Relaxed structures: I41/amd YVO4(100) on I-42d AgAlTe2(101)

2 cells of YVO4(100) on 2 of AgAlTe2(101), with [001] along [010]; the film is strained by +0.9% and −4.3% in the plane and +0.9% along its normal. The learned potential PET-MAD placed the film on the substrate, for up to three pairs of terminations. DFT then relaxed up to 6 Å on each side of the interface, with the rest of the substrate held and the rest of the film rigid, and the same atoms of each slab alone.

The interface (16 Ag, 16 Al, 96 O, 32 Te, 24 V and 24 Y atoms), relaxed in r2SCAN+rVV10:
208
Lattice="6.3378 0 0 0 13.5972 0 0 0 57.6" pbc="T T F"
Te 4.115 3.923 7.15
Te 0.946 10.721 7.15
Ag 6.101 2.425 7.968
Ag 2.933 9.223 7.968
Ag 5.958 5.281 8.62
Ag 2.79 12.079 8.62
Te 1.749 1.103 9.08
Te 4.918 7.901 9.08
Al 3.259 3.264 9.497
Al 0.09 10.063 9.497
Te 1.759 5.293 10.319
Te 4.928 12.092 10.319
Al 0.016 0.611 10.998
Al 3.185 7.41 10.998
Te 4.763 2.606 11.57
Te 1.594 9.405 11.57
Ag 0 4.735 12.401
Ag 3.169 11.534 12.401
Te 1.456 0.005 13.102
Te 4.625 6.804 13.102
Ag 3.169 2.074 13.803
Ag 0 8.873 13.803
Te 1.584 4.203 14.618
Te 4.753 11.002 14.618
Al 3.169 6.212 15.205
Al 0 13.011 15.205
Te 4.882 1.482 15.906
Te 1.713 8.281 15.906
Al 0 3.551 16.607
Al 3.169 10.35 16.607
Te 4.753 5.56 17.194
Te 1.584 12.359 17.194
Ag 3.169 0.89 18.009
Ag 0 7.689 18.009
Te 1.456 2.959 18.709
Te 4.625 9.758 18.709
Ag 3.169 5.028 19.41
Ag 0 11.827 19.41
Te 4.753 0.359 20.225
Te 1.584 7.157 20.225
Al 0 2.368 20.812
Al 3.169 9.166 20.812
Te 4.882 4.436 21.513
Te 1.713 11.235 21.513
Al 0 6.505 22.214
Al 3.169 13.304 22.214
Te 1.584 1.716 22.801
Te 4.753 8.514 22.801
Ag 0.07 10.584 23.674
Ag 3.212 3.803 23.771
Te 1.533 6.045 24.267
Te 4.573 12.612 24.309
Ag 0.13 0.854 25.019
Ag 3.393 8.001 25.228
Te 5.196 3.291 25.647
Te 1.533 10.02 25.967
Al 0.102 5.546 26.428
Al 3.03 12.126 26.383
Al 2.832 2.829 26.468
Te 1.737 0.628 27.247
Te 4.906 7.406 27.492
Te 2.051 4.749 27.897
Al 6.27 9.618 28.019
Te 4.586 11.594 28.387
O 0.441 9.56 29.751
O 0.382 2.711 30.018
O 1.064 6.324 30.073
O 1.195 12.704 30.084
O 2.713 8.279 30.994
O 5.234 0.548 31.097
O 2.731 1.437 31.069
O 5.165 4.858 31.111
V 1.556 9.509 31.116
V 1.517 2.676 31.212
O 2.655 3.974 31.22
Y 4.74 2.697 31.319
Y 3.133 6.095 31.313
V 6.319 6.145 31.296
O 5.145 7.406 31.331
Y 4.699 9.538 31.282
V 0.093 12.901 31.305
Y 3.231 12.921 31.301
O 2.671 10.758 31.367
O 5.33 11.6 31.56
O 0.543 9.357 32.457
O 0.487 2.653 32.592
O 1.075 6.077 32.627
O 1.159 13.086 32.63
O 4.284 2.682 33.511
O 3.636 6.108 33.511
O 4.331 9.461 33.502
O 3.668 12.951 33.525
Y 0.058 2.698 34.819
V 3.217 2.704 34.84
O 2.09 3.978 34.839
O 5.824 4.826 34.845
Y 1.535 6.097 34.837
V 4.709 6.106 34.836
O 2.106 8.228 34.828
Y 0.084 9.495 34.796
V 3.243 9.494 34.817
O 2.113 10.768 34.77
O 5.857 11.615 34.821
Y 1.558 12.907 34.84
V 4.729 12.898 34.846
O 5.849 0.573 34.894
O 2.092 1.436 34.88
O 5.84 7.38 34.862
O 4.285 2.705 36.15
O 4.285 9.504 36.15
O 3.643 6.097 36.15
O 3.643 12.896 36.15
O 0.475 2.702 37.087
O 1.116 6.102 37.086
O 0.475 9.501 37.087
O 1.116 12.9 37.086
O 5.233 0.556 38.409
O 2.692 1.447 38.406
V 1.544 2.702 38.411
Y 4.718 2.702 38.411
O 2.69 3.958 38.416
O 5.242 4.845 38.413
V 0.047 6.103 38.411
Y 3.21 6.101 38.411
O 5.233 7.355 38.409
O 2.692 8.245 38.406
V 1.544 9.5 38.411
Y 4.718 9.5 38.411
O 2.69 10.757 38.416
O 5.242 11.643 38.413
V 0.047 12.902 38.411
Y 3.21 12.9 38.411
O 0.475 2.698 39.736
O 1.116 6.105 39.736
O 0.475 9.496 39.736
O 1.116 12.903 39.736
O 4.285 2.702 40.672
O 3.643 6.101 40.672
O 4.285 9.501 40.672
O 3.643 12.9 40.672
O 5.859 0.559 42.002
O 2.073 1.446 41.999
Y 0.041 2.702 41.997
V 3.216 2.704 41.996
O 2.064 3.956 41.995
O 5.86 4.846 41.992
Y 1.549 6.101 41.997
V 4.713 6.101 41.997
O 5.859 7.357 42.002
O 2.073 8.244 41.999
Y 0.041 9.501 41.997
V 3.216 9.502 41.996
O 2.064 10.754 41.995
O 5.86 11.645 41.992
Y 1.549 12.899 41.997
V 4.713 12.9 41.997
O 4.285 2.705 43.321
O 3.643 6.097 43.321
O 4.285 9.504 43.321
O 3.643 12.896 43.321
O 0.475 2.702 44.258
O 1.116 6.102 44.258
O 0.475 9.501 44.258
O 1.116 12.9 44.258
O 5.259 0.573 45.56
O 2.67 1.431 45.555
V 1.543 2.702 45.567
Y 4.698 2.701 45.597
O 2.67 3.974 45.564
O 5.265 4.829 45.564
V 0.05 6.102 45.568
Y 3.233 6.102 45.6
O 5.259 7.372 45.56
O 2.67 8.229 45.555
V 1.543 9.501 45.567
Y 4.698 9.5 45.597
O 2.67 10.773 45.564
O 5.265 11.628 45.564
V 0.05 12.901 45.568
Y 3.233 12.9 45.6
O 0.469 2.697 46.889
O 1.127 6.104 46.89
O 0.469 9.495 46.889
O 1.127 12.902 46.89
O 4.251 2.696 47.838
O 3.683 6.103 47.84
O 4.251 9.494 47.838
O 3.683 12.901 47.84
Y 0.006 2.7 49.076
Y 1.589 6.098 49.074
Y 0.006 9.498 49.076
Y 1.589 12.897 49.074
V 3.222 2.7 49.229
V 4.711 6.1 49.232
V 3.222 9.498 49.229
V 4.711 12.899 49.232
O 5.894 0.563 49.308
O 2.043 1.437 49.303
O 2.04 3.961 49.296
O 5.893 4.838 49.296
O 5.894 7.362 49.308
O 2.043 8.235 49.303
O 2.04 10.76 49.296
O 5.893 11.636 49.296
O 4.359 2.703 50.42
O 3.574 6.096 50.423
O 4.359 9.502 50.42
O 3.574 12.895 50.423

The strained slab of I41/amd YVO4(100) alone (96 O, 24 V and 24 Y atoms), relaxed in r2SCAN+rVV10:
144
Lattice="6.3378 0 0 0 13.5972 0 0 0 33.6" pbc="T T F"
O 0.41 2.707 6.578
O 1.188 6.106 6.579
O 0.41 9.505 6.578
O 1.188 12.905 6.579
O 5.215 0.573 7.715
O 2.721 1.442 7.715
O 2.721 3.973 7.715
O 5.216 4.841 7.717
O 5.215 7.372 7.716
O 2.721 8.241 7.716
O 2.722 10.771 7.714
O 5.216 11.64 7.718
V 1.54 2.708 7.776
V 0.059 6.107 7.777
V 1.54 9.506 7.776
V 0.059 12.906 7.777
Y 4.758 2.707 7.926
Y 3.178 6.107 7.927
Y 4.758 9.506 7.926
Y 3.179 12.905 7.927
O 0.518 2.707 9.168
O 1.082 6.108 9.169
O 0.518 9.506 9.168
O 1.082 12.907 9.169
O 4.298 2.708 10.112
O 3.639 6.109 10.112
O 4.298 9.507 10.112
O 3.639 12.908 10.112
O 5.837 0.586 11.444
O 2.1 1.434 11.444
Y 0.068 2.709 11.406
V 3.223 2.71 11.435
O 2.098 3.985 11.44
O 5.838 4.833 11.441
Y 1.53 6.109 11.407
V 4.713 6.108 11.435
O 5.837 7.384 11.444
O 2.1 8.232 11.444
Y 0.069 9.508 11.406
V 3.223 9.508 11.435
O 2.098 10.783 11.44
O 5.838 11.632 11.441
Y 1.53 12.907 11.407
V 4.713 12.907 11.435
O 4.289 2.713 12.746
O 3.647 6.105 12.746
O 4.289 9.512 12.746
O 3.647 12.904 12.746
O 0.478 2.71 13.683
O 1.12 6.11 13.683
O 0.478 9.509 13.683
O 1.12 12.908 13.683
O 5.236 0.565 15.006
O 2.695 1.455 15.003
V 1.547 2.71 15.007
Y 4.722 2.71 15.007
O 2.694 3.966 15.013
O 5.246 4.853 15.009
V 0.05 6.111 15.007
Y 3.213 6.109 15.007
O 5.236 7.363 15.006
O 2.695 8.254 15.003
V 1.547 9.508 15.007
Y 4.722 9.508 15.007
O 2.694 10.765 15.013
O 5.246 11.652 15.009
V 0.05 12.91 15.007
Y 3.213 12.908 15.007
O 0.478 2.706 16.332
O 1.12 6.113 16.332
O 0.478 9.504 16.332
O 1.12 12.911 16.332
O 4.289 2.711 17.268
O 3.647 6.11 17.268
O 4.289 9.509 17.268
O 3.647 12.908 17.268
O 5.863 0.567 18.598
O 2.077 1.454 18.595
Y 0.044 2.71 18.593
V 3.219 2.712 18.593
O 2.067 3.964 18.591
O 5.864 4.854 18.588
Y 1.553 6.109 18.593
V 4.716 6.109 18.593
O 5.863 7.365 18.598
O 2.077 8.252 18.595
Y 0.044 9.509 18.593
V 3.219 9.51 18.593
O 2.067 10.763 18.591
O 5.864 11.653 18.588
Y 1.553 12.908 18.593
V 4.716 12.908 18.593
O 4.289 2.713 19.918
O 3.647 6.105 19.918
O 4.289 9.512 19.918
O 3.647 12.904 19.918
O 0.478 2.71 20.854
O 1.12 6.11 20.854
O 0.478 9.509 20.854
O 1.12 12.908 20.854
O 5.263 0.582 22.156
O 2.673 1.439 22.152
V 1.546 2.71 22.164
Y 4.701 2.709 22.194
O 2.673 3.983 22.161
O 5.268 4.837 22.161
V 0.054 6.11 22.165
Y 3.237 6.11 22.197
O 5.263 7.38 22.156
O 2.673 8.238 22.152
V 1.546 9.509 22.164
Y 4.701 9.508 22.194
O 2.673 10.781 22.161
O 5.268 11.636 22.161
V 0.054 12.909 22.165
Y 3.237 12.908 22.197
O 0.472 2.705 23.486
O 1.13 6.112 23.486
O 0.472 9.503 23.486
O 1.13 12.911 23.486
O 4.254 2.704 24.434
O 3.687 6.111 24.437
O 4.254 9.502 24.434
O 3.687 12.909 24.437
Y 0.009 2.708 25.672
Y 1.592 6.106 25.671
Y 0.009 9.506 25.672
Y 1.592 12.905 25.671
V 3.226 2.708 25.825
V 4.715 6.108 25.828
V 3.226 9.506 25.825
V 4.715 12.907 25.828
O 5.897 0.571 25.904
O 2.047 1.445 25.899
O 2.043 3.969 25.893
O 5.897 4.846 25.893
O 5.897 7.37 25.904
O 2.047 8.243 25.899
O 2.043 10.768 25.893
O 5.897 11.644 25.893
O 4.362 2.712 27.017
O 3.578 6.104 27.019
O 4.362 9.51 27.017
O 3.578 12.903 27.019

The interface (16 Ag, 16 Al, 96 O, 32 Te, 24 V and 24 Y atoms), relaxed in r2SCAN+rVV10:
208
Lattice="6.3378 0 0 0 13.5972 0 0 0 57.6" pbc="T T F"
Te 1.656 1.178 7.055
Te 4.825 7.977 7.055
Te 1.634 5.383 8.013
Te 4.803 12.182 8.013
Al 2.753 3.091 8.307
Al 5.922 9.889 8.307
Al 0.004 0.51 8.931
Al 3.173 7.308 8.931
Te 4.884 2.64 9.661
Te 1.715 9.439 9.661
Ag 0.147 4.862 10.309
Ag 3.316 11.66 10.309
Te 4.602 6.777 11.081
Te 1.433 13.576 11.081
Ag 3.149 2.061 11.76
Ag 6.318 8.859 11.76
Te 1.584 4.203 12.603
Te 4.753 11.002 12.603
Al 3.169 6.212 13.19
Al 0 13.011 13.19
Te 4.882 1.482 13.891
Te 1.713 8.281 13.891
Al 0 3.551 14.592
Al 3.169 10.35 14.592
Te 4.753 5.56 15.179
Te 1.584 12.359 15.179
Ag 3.169 0.89 15.994
Ag 0 7.689 15.994
Te 1.456 2.959 16.694
Te 4.625 9.758 16.694
Ag 3.169 5.028 17.395
Ag 0 11.827 17.395
Te 4.753 0.359 18.21
Te 1.584 7.157 18.21
Al 0 2.368 18.797
Al 3.169 9.166 18.797
Te 4.882 4.436 19.498
Te 1.713 11.235 19.498
Al 0 6.505 20.199
Al 3.169 13.304 20.199
Te 1.584 1.716 20.786
Te 4.753 8.514 20.786
Ag 3.169 3.845 21.601
Ag 0 10.643 21.601
Te 1.456 5.913 22.302
Te 4.625 12.712 22.302
Ag 0 1.184 23.003
Ag 3.169 7.982 23.003
Te 1.695 10.188 23.734
Te 4.714 3.277 23.864
Al 6.336 5.271 24.39
Al 3.217 12.2 24.461
Te 5.01 7.454 24.983
Te 1.612 0.572 25.206
Al 0.162 9.531 25.736
Al 3.135 2.612 25.877
Te 5.03 11.685 26.336
Te 1.621 4.715 26.387
Ag 2.865 7.264 26.561
Ag 3.171 10.199 27.405
Ag 6.254 0.507 27.5
Ag 6.164 3.375 27.815
Te 1.115 8.727 27.963
Te 3.94 1.917 28.24
O 0.604 0.237 30.033
O 6.242 3.569 30.156
O 0.587 6.812 30.176
O 6.143 10.417 30.166
O 4.618 8.228 31.189
O 4.634 12.503 31.159
V 5.846 0.137 31.294
O 2.183 4.819 31.301
O 2.081 9.094 31.303
O 2.144 11.635 31.269
Y 2.647 0.163 31.405
O 4.718 1.423 31.439
O 2.143 2.286 31.421
Y 4.186 3.549 31.433
V 1.002 3.574 31.406
O 4.624 5.692 31.357
V 5.794 6.953 31.364
V 0.941 10.392 31.363
Y 2.592 6.968 31.474
Y 4.154 10.363 31.452
O 0.541 0.049 32.658
O 6.279 3.621 32.749
O 0.487 7.009 32.743
O 6.244 10.388 32.738
O 3.058 0.134 33.633
O 3.717 3.576 33.648
O 3.698 10.363 33.645
O 3.061 6.979 33.651
Y 0.949 0.162 34.925
O 5.258 1.436 34.939
V 4.126 0.162 34.959
O 1.522 2.284 34.967
V 2.647 3.564 34.968
Y 5.818 3.564 34.965
O 1.523 4.84 34.984
O 5.262 5.692 34.984
Y 0.957 6.964 34.96
V 4.137 6.965 34.974
O 5.256 8.242 34.994
O 1.514 9.09 34.992
V 2.637 10.365 34.978
Y 5.816 10.365 34.963
O 1.513 11.639 34.997
O 5.256 12.489 34.974
O 3.071 0.161 36.284
O 3.713 3.568 36.284
O 3.071 6.96 36.284
O 3.713 10.367 36.284
O 0.544 0.166 37.221
O 6.24 3.565 37.221
O 0.544 6.965 37.221
O 6.24 10.364 37.221
Y 2.638 0.166 38.545
V 5.812 0.167 38.545
O 4.661 1.419 38.544
O 2.119 2.31 38.541
V 0.972 3.564 38.545
Y 4.146 3.564 38.545
O 4.67 5.708 38.547
Y 2.638 6.964 38.545
V 5.812 6.966 38.545
O 4.661 8.218 38.544
O 2.119 9.108 38.541
V 0.972 10.363 38.545
Y 4.146 10.363 38.545
O 4.67 12.506 38.547
O 2.118 4.821 38.551
O 2.118 11.619 38.551
O 0.544 0.169 39.87
O 6.24 3.561 39.87
O 0.544 6.968 39.87
O 6.24 10.359 39.87
O 3.071 0.166 40.806
O 3.713 3.565 40.806
O 3.071 6.964 40.806
O 3.713 10.364 40.806
Y 0.977 0.165 42.131
V 4.141 0.165 42.131
O 5.287 1.421 42.136
O 1.501 2.309 42.133
V 2.643 3.567 42.131
Y 5.807 3.565 42.131
O 1.492 4.819 42.129
O 5.288 5.709 42.126
Y 0.977 6.964 42.131
V 4.141 6.964 42.131
O 5.287 8.22 42.136
O 1.501 9.107 42.133
V 2.643 10.365 42.131
Y 5.807 10.363 42.131
O 1.492 11.617 42.129
O 5.288 12.508 42.126
O 3.071 0.161 43.456
O 3.713 3.568 43.455
O 3.071 6.96 43.456
O 3.713 10.367 43.455
O 0.544 0.166 44.392
O 6.24 3.565 44.392
O 0.544 6.965 44.392
O 6.24 10.364 44.392
Y 2.661 0.166 45.734
V 5.816 0.166 45.703
O 4.687 1.436 45.694
O 2.098 2.294 45.69
V 0.971 3.565 45.702
Y 4.126 3.564 45.732
O 2.097 4.837 45.699
O 4.692 5.692 45.699
Y 2.661 6.965 45.734
V 5.816 6.965 45.703
O 4.687 8.235 45.694
O 2.098 9.092 45.69
V 0.971 10.364 45.702
Y 4.126 10.363 45.732
O 2.097 11.636 45.699
O 4.692 12.49 45.699
O 0.554 0.168 47.024
O 6.234 3.56 47.024
O 0.554 6.967 47.024
O 6.234 10.358 47.024
O 3.111 0.167 47.974
O 3.679 3.558 47.972
O 3.111 6.966 47.974
O 3.679 10.357 47.972
Y 1.017 0.163 49.209
Y 5.771 3.562 49.21
Y 1.017 6.961 49.209
Y 5.771 10.361 49.21
V 4.139 0.164 49.366
O 5.321 1.426 49.442
O 1.471 2.3 49.437
V 2.65 3.562 49.363
O 1.468 4.824 49.431
O 5.321 5.7 49.431
V 4.139 6.963 49.366
O 5.321 8.225 49.442
O 1.471 9.098 49.437
V 2.65 10.361 49.363
O 1.468 11.622 49.431
O 5.321 12.499 49.431
O 3.002 0.16 50.557
O 3.787 3.566 50.555
O 3.002 6.959 50.557
O 3.787 10.365 50.555
